Relaxed structures from a DFT study of SiICH2CHCH2 adsorbed on Ni-terminated δ-Ni2Si(100) (axes b < a < c)

They can include metastable forms and reference structures, such as a clean host or a free molecule. Learned potentials proposed many of the starting structures, and made any amorphous part.

A slab (C3H5INi48Si25), relaxed in rev-vdW-DF2 with the first 32 atoms held:
82
Lattice="10.2355 0 0 -0.551 10.2207 0 0 0 22.5" pbc="T T F"
Ni 0.311 1.679 6
Ni 7.85 4.234 6
Ni 5.154 6.789 6
Ni 2.457 9.344 6
Ni 4.737 0.949 6.646
Ni 2.041 3.504 6.646
Ni 9.58 6.059 6.646
Ni 6.883 8.614 6.646
Si 9.008 0.055 6.872
Si 6.311 2.61 6.872
Si 3.615 5.165 6.872
Si 0.918 7.72 6.872
Si 2.542 1.332 7.232
Si -0.155 3.887 7.232
Si 7.384 6.443 7.232
Si 4.687 8.998 7.232
Ni 8.507 2.226 7.459
Ni 5.81 4.782 7.459
Ni 3.114 7.337 7.459
Ni 0.417 9.892 7.459
Ni 6.777 0.401 8.104
Ni 4.081 2.956 8.104
Ni 1.384 5.511 8.104
Ni 8.923 8.067 8.104
Ni 0.762 2.154 8.508
Ni 8.3 4.709 8.508
Ni 5.604 7.264 8.508
Ni 2.907 9.819 8.508
Ni 9.268 0.329 9.154
Ni 6.571 2.884 9.154
Ni 3.874 5.439 9.154
Ni 1.178 7.994 9.154
Si 4.994 1.226 9.309
Si 2.297 3.783 9.344
Si 9.84 6.336 9.34
Si 7.148 8.884 9.337
Si 0.669 10.158 9.695
Si 8.745 2.456 9.801
Si 6.046 5.027 9.785
Si 3.336 7.585 9.791
Ni 2.775 1.588 9.912
Ni 0.071 4.13 9.929
Ni 7.638 6.708 9.929
Ni 4.919 9.251 9.918
Ni 7.19 0.826 10.545
Ni 1.805 5.938 10.524
Ni 4.484 3.408 10.57
Ni 9.448 8.619 10.631
Ni 5.199 6.822 11.037
Ni 0.336 1.558 11.096
Ni 7.888 4.265 11.052
Ni 2.336 9.359 11.085
Ni 4.66 0.887 11.533
Ni 1.978 3.453 11.571
Ni 9.555 6.051 11.565
Ni 6.888 8.614 11.57
Si 6.278 2.558 12.041
Si 2.47 1.306 12.215
Ni 8.483 2.174 12.244
Ni 5.776 4.764 12.241
Si 3.516 5.075 12.198
Ni 3.082 7.291 12.213
Si 0.851 7.688 12.206
Si 4.688 8.908 12.207
Si 8.419 10.197 12.245
Si -0.194 3.862 12.263
Si 7.373 6.435 12.257
Ni 0.438 9.89 12.836
Ni 6.641 0.364 12.938
Ni 1.322 5.485 12.871
Ni 8.894 8.023 12.943
Ni 4.063 2.869 12.953
Si 4.706 0.866 13.977
H 2.93 9.014 14.624
C 1.91 0.276 14.663
H 1.704 1.343 14.824
C 0.276 9.605 14.851
C 2.79 10.075 14.9
H 0.488 8.577 15.158
H 9.549 10.005 15.179
I 4.58 3.127 15.441
H 3.014 10.159 15.979

A slab (C3H5INi48Si25), relaxed in rev-vdW-DF2 with the first 32 atoms held:
82
Lattice="10.2355 0 0 -0.551 10.2207 0 0 0 22.5" pbc="T T F"
Ni 0.311 1.679 6
Ni 7.85 4.234 6
Ni 5.154 6.789 6
Ni 2.457 9.344 6
Ni 4.737 0.949 6.646
Ni 2.041 3.504 6.646
Ni 9.58 6.059 6.646
Ni 6.883 8.614 6.646
Si 9.008 0.055 6.872
Si 6.311 2.61 6.872
Si 3.615 5.165 6.872
Si 0.918 7.72 6.872
Si 2.542 1.332 7.232
Si -0.155 3.887 7.232
Si 7.384 6.443 7.232
Si 4.687 8.998 7.232
Ni 8.507 2.226 7.459
Ni 5.81 4.782 7.459
Ni 3.114 7.337 7.459
Ni 0.417 9.892 7.459
Ni 6.777 0.401 8.104
Ni 4.081 2.956 8.104
Ni 1.384 5.511 8.104
Ni 8.923 8.067 8.104
Ni 0.762 2.154 8.508
Ni 8.3 4.709 8.508
Ni 5.604 7.264 8.508
Ni 2.907 9.819 8.508
Ni 9.268 0.329 9.154
Ni 6.571 2.884 9.154
Ni 3.874 5.439 9.154
Ni 1.178 7.994 9.154
Si 4.998 1.216 9.307
Si 2.29 3.784 9.298
Si 7.149 8.878 9.347
Si 9.833 6.335 9.355
Si 6.051 5.04 9.747
Si 8.736 2.461 9.778
Si 3.344 7.58 9.79
Si 0.65 10.136 9.786
Ni 2.792 1.598 9.891
Ni 0.072 4.135 9.929
Ni 4.922 9.237 9.92
Ni 7.623 6.69 9.952
Ni 1.779 5.98 10.536
Ni 9.357 8.503 10.533
Ni 7.204 0.79 10.585
Ni 4.535 3.459 10.605
Ni 0.374 1.724 11.043
Ni 7.842 4.282 11.026
Ni 2.489 9.397 11.05
Ni 5.199 6.764 11.064
Ni 4.712 0.942 11.538
Ni 2.042 3.493 11.519
Ni 9.565 6.022 11.594
Ni 6.84 8.589 11.58
Si 6.272 2.552 11.99
Si 3.579 5.13 12.103
Si 2.513 1.308 12.194
Ni 8.515 2.215 12.175
Ni 3.094 7.337 12.22
Si 4.675 9.017 12.244
Ni 0.378 9.864 12.238
Si 8.373 10.204 12.218
Si -0.144 3.875 12.264
Si 7.374 6.423 12.295
Si 0.855 7.647 12.303
Ni 5.827 4.767 12.485
Ni 1.397 5.465 12.89
Ni 8.893 8.034 12.877
Ni 6.737 0.429 13.031
Ni 4.017 2.913 12.983
Si 5.745 3.649 14.352
C 6.755 10.171 14.963
H 8.367 0.151 15.135
C 6.377 0.983 15.059
H 6.437 9.133 15.081
H 5.322 0.726 15.202
H 7.826 2.583 15.206
C 6.755 2.4 15.399
I 3.366 3.312 15.469
H 6.556 2.604 16.466

A slab (C3H5INi48Si25), relaxed in rev-vdW-DF2 with the first 32 atoms held:
82
Lattice="10.2355 0 0 -0.551 10.2207 0 0 0 22.5" pbc="T T F"
Ni 0.311 1.679 6
Ni 7.85 4.234 6
Ni 5.154 6.789 6
Ni 2.457 9.344 6
Ni 4.737 0.949 6.646
Ni 2.041 3.504 6.646
Ni 9.58 6.059 6.646
Ni 6.883 8.614 6.646
Si 9.008 0.055 6.872
Si 6.311 2.61 6.872
Si 3.615 5.165 6.872
Si 0.918 7.72 6.872
Si 2.542 1.332 7.232
Si -0.155 3.887 7.232
Si 7.384 6.443 7.232
Si 4.687 8.998 7.232
Ni 8.507 2.226 7.459
Ni 5.81 4.782 7.459
Ni 3.114 7.337 7.459
Ni 0.417 9.892 7.459
Ni 6.777 0.401 8.104
Ni 4.081 2.956 8.104
Ni 1.384 5.511 8.104
Ni 8.923 8.067 8.104
Ni 0.762 2.154 8.508
Ni 8.3 4.709 8.508
Ni 5.604 7.264 8.508
Ni 2.907 9.819 8.508
Ni 9.268 0.329 9.154
Ni 6.571 2.884 9.154
Ni 3.874 5.439 9.154
Ni 1.178 7.994 9.154
Si 4.987 1.231 9.315
Si 7.139 8.878 9.283
Si 2.295 3.781 9.358
Si 9.847 6.319 9.357
Si 8.747 2.487 9.747
Si 6.041 5.021 9.792
Si 3.345 7.581 9.787
Si 0.654 10.128 9.78
Ni 2.773 1.585 9.932
Ni 7.618 6.679 9.914
Ni 4.933 9.265 9.887
Ni 0.084 4.134 9.96
Ni 4.483 3.424 10.539
Ni 1.816 5.953 10.536
Ni 7.213 0.916 10.602
Ni 9.364 8.443 10.573
Ni 0.313 1.726 11.022
Ni 2.522 9.396 11.041
Ni 7.892 4.203 11.068
Ni 5.176 6.831 11.056
Ni 4.748 0.935 11.545
Ni 6.854 8.605 11.503
Ni 2.026 3.475 11.594
Ni 9.524 6.035 11.596
Si 8.981 0.009 11.894
Si 6.273 2.566 12.153
Ni 5.796 4.781 12.229
Si 7.366 6.475 12.241
Ni 3.067 7.319 12.243
Si 0.822 7.641 12.236
Si 4.668 8.968 12.193
Ni 0.425 9.873 12.186
Si 2.55 1.321 12.266
Si -0.166 3.869 12.31
Si 3.554 5.102 12.297
Ni 8.525 2.207 12.48
Ni 4.082 2.92 12.889
Ni 1.351 5.482 12.883
Ni 6.754 0.32 12.991
Ni 8.865 8.162 13.018
Si 8.558 0.947 14.268
C 8.368 7.766 14.973
C 9.399 8.709 14.986
H 8.604 6.714 15.148
H 0.187 8.337 15.106
H 0.513 0.475 15.221
H 7.334 8.063 15.167
C 9.233 10.172 15.344
I 6.242 0.582 15.528
H 9.483 0.058 16.401

A slab (C3H5INi48Si25), relaxed in rev-vdW-DF2 with the first 32 atoms held:
82
Lattice="10.2355 0 0 -0.551 10.2207 0 0 0 22.5" pbc="T T F"
Ni 0.311 1.679 6
Ni 7.85 4.234 6
Ni 5.154 6.789 6
Ni 2.457 9.344 6
Ni 4.737 0.949 6.646
Ni 2.041 3.504 6.646
Ni 9.58 6.059 6.646
Ni 6.883 8.614 6.646
Si 9.008 0.055 6.872
Si 6.311 2.61 6.872
Si 3.615 5.165 6.872
Si 0.918 7.72 6.872
Si 2.542 1.332 7.232
Si -0.155 3.887 7.232
Si 7.384 6.443 7.232
Si 4.687 8.998 7.232
Ni 8.507 2.226 7.459
Ni 5.81 4.782 7.459
Ni 3.114 7.337 7.459
Ni 0.417 9.892 7.459
Ni 6.777 0.401 8.104
Ni 4.081 2.956 8.104
Ni 1.384 5.511 8.104
Ni 8.923 8.067 8.104
Ni 0.762 2.154 8.508
Ni 8.3 4.709 8.508
Ni 5.604 7.264 8.508
Ni 2.907 9.819 8.508
Ni 9.268 0.329 9.154
Ni 6.571 2.884 9.154
Ni 3.874 5.439 9.154
Ni 1.178 7.994 9.154
Si 2.314 3.772 9.335
Si 9.829 6.329 9.274
Si 5.003 1.22 9.358
Si 7.14 8.895 9.353
Si 0.672 10.165 9.691
Si 8.741 2.451 9.805
Si 6.043 5.028 9.792
Si 3.337 7.576 9.795
Ni 2.786 1.581 9.931
Ni 0.084 4.125 9.875
Ni 7.63 6.709 9.931
Ni 4.918 9.236 9.943
Ni 7.173 0.851 10.534
Ni 4.504 3.39 10.533
Ni 1.826 5.903 10.585
Ni 9.381 8.648 10.608
Ni 0.354 1.55 11.112
Ni 7.877 4.258 11.059
Ni 5.174 6.827 11.054
Ni 2.39 9.391 11.069
Ni 9.557 6.025 11.476
Ni 4.717 0.893 11.589
Ni 1.982 3.465 11.562
Ni 6.897 8.576 11.582
Si 0.88 7.719 11.878
Si 2.518 1.296 12.227
Ni 8.472 2.166 12.222
Si -0.197 3.83 12.16
Ni 5.761 4.733 12.222
Si 6.238 2.514 12.307
Si 3.516 5.081 12.256
Si 7.351 6.392 12.259
Ni 3.078 7.311 12.265
Si 4.686 8.959 12.272
Si 8.457 10.175 12.291
Ni 0.478 9.849 12.826
Ni 6.771 0.331 12.898
Ni 4.027 2.904 12.878
Ni 8.899 7.928 12.943
Ni 1.275 5.507 12.988
Si 0.321 7.222 14.23
H 0.871 1.42 14.684
H 2.306 10.154 14.691
C 0.754 0.34 14.802
C 1.313 9.729 14.867
H 10.034 0.008 15.214
I 0.698 4.82 15.416
C 1.272 8.35 15.452
H 2.277 7.932 15.601
H 0.742 8.335 16.419

A slab (C3H5INi48Si25), relaxed in rev-vdW-DF2 with the first 32 atoms held:
82
Lattice="10.2355 0 0 -0.551 10.2207 0 0 0 22.5" pbc="T T F"
Ni 0.311 1.679 6
Ni 7.85 4.234 6
Ni 5.154 6.789 6
Ni 2.457 9.344 6
Ni 4.737 0.949 6.646
Ni 2.041 3.504 6.646
Ni 9.58 6.059 6.646
Ni 6.883 8.614 6.646
Si 9.008 0.055 6.872
Si 6.311 2.61 6.872
Si 3.615 5.165 6.872
Si 0.918 7.72 6.872
Si 2.542 1.332 7.232
Si -0.155 3.887 7.232
Si 7.384 6.443 7.232
Si 4.687 8.998 7.232
Ni 8.507 2.226 7.459
Ni 5.81 4.782 7.459
Ni 3.114 7.337 7.459
Ni 0.417 9.892 7.459
Ni 6.777 0.401 8.104
Ni 4.081 2.956 8.104
Ni 1.384 5.511 8.104
Ni 8.923 8.067 8.104
Ni 0.762 2.154 8.508
Ni 8.3 4.709 8.508
Ni 5.604 7.264 8.508
Ni 2.907 9.819 8.508
Ni 9.268 0.329 9.154
Ni 6.571 2.884 9.154
Ni 3.874 5.439 9.154
Ni 1.178 7.994 9.154
Si 5.001 1.216 9.328
Si 9.839 6.336 9.329
Si 7.141 8.889 9.333
Si 2.304 3.789 9.372
Si 0.665 10.154 9.715
Si 8.742 2.466 9.784
Si 6.044 5.034 9.788
Si 3.326 7.568 9.8
Ni 2.783 1.599 9.911
Ni 0.083 4.136 9.931
Ni 7.633 6.707 9.924
Ni 4.913 9.229 9.927
Ni 7.189 0.842 10.522
Ni 4.505 3.398 10.512
Ni 1.801 5.92 10.621
Ni 9.407 8.612 10.604
Ni 0.355 1.628 11.03
Ni 7.884 4.282 11.043
Ni 5.166 6.807 11.062
Ni 2.383 9.361 11.064
Ni 4.742 0.89 11.548
Ni 1.961 3.48 11.642
Ni 9.566 6.052 11.552
Ni 6.856 8.579 11.554
Si 2.572 1.233 12.163
Ni 8.48 2.186 12.192
Si 10.003 3.878 12.245
Ni 5.784 4.719 12.235
Si 3.571 5.121 12.196
Si 7.354 6.413 12.248
Si 0.829 7.706 12.165
Si 8.407 10.196 12.204
Si 6.256 2.51 12.252
Ni 3.062 7.319 12.252
Si 4.669 8.954 12.263
Ni 0.41 9.919 12.652
Ni 6.761 0.333 12.884
Ni 4.034 2.885 12.861
Ni 8.855 8.028 12.906
Ni 1.27 5.467 13.102
Si 2.226 3.321 14.032
I 0.949 1.004 14.93
C 0.42 5.967 14.945
H 0.082 7.006 14.898
H 9.888 5.232 15.202
C 1.769 5.686 15.155
H 2.488 6.51 15.186
C 2.222 4.342 15.65
H 3.24 4.355 16.062
H 1.535 3.913 16.395
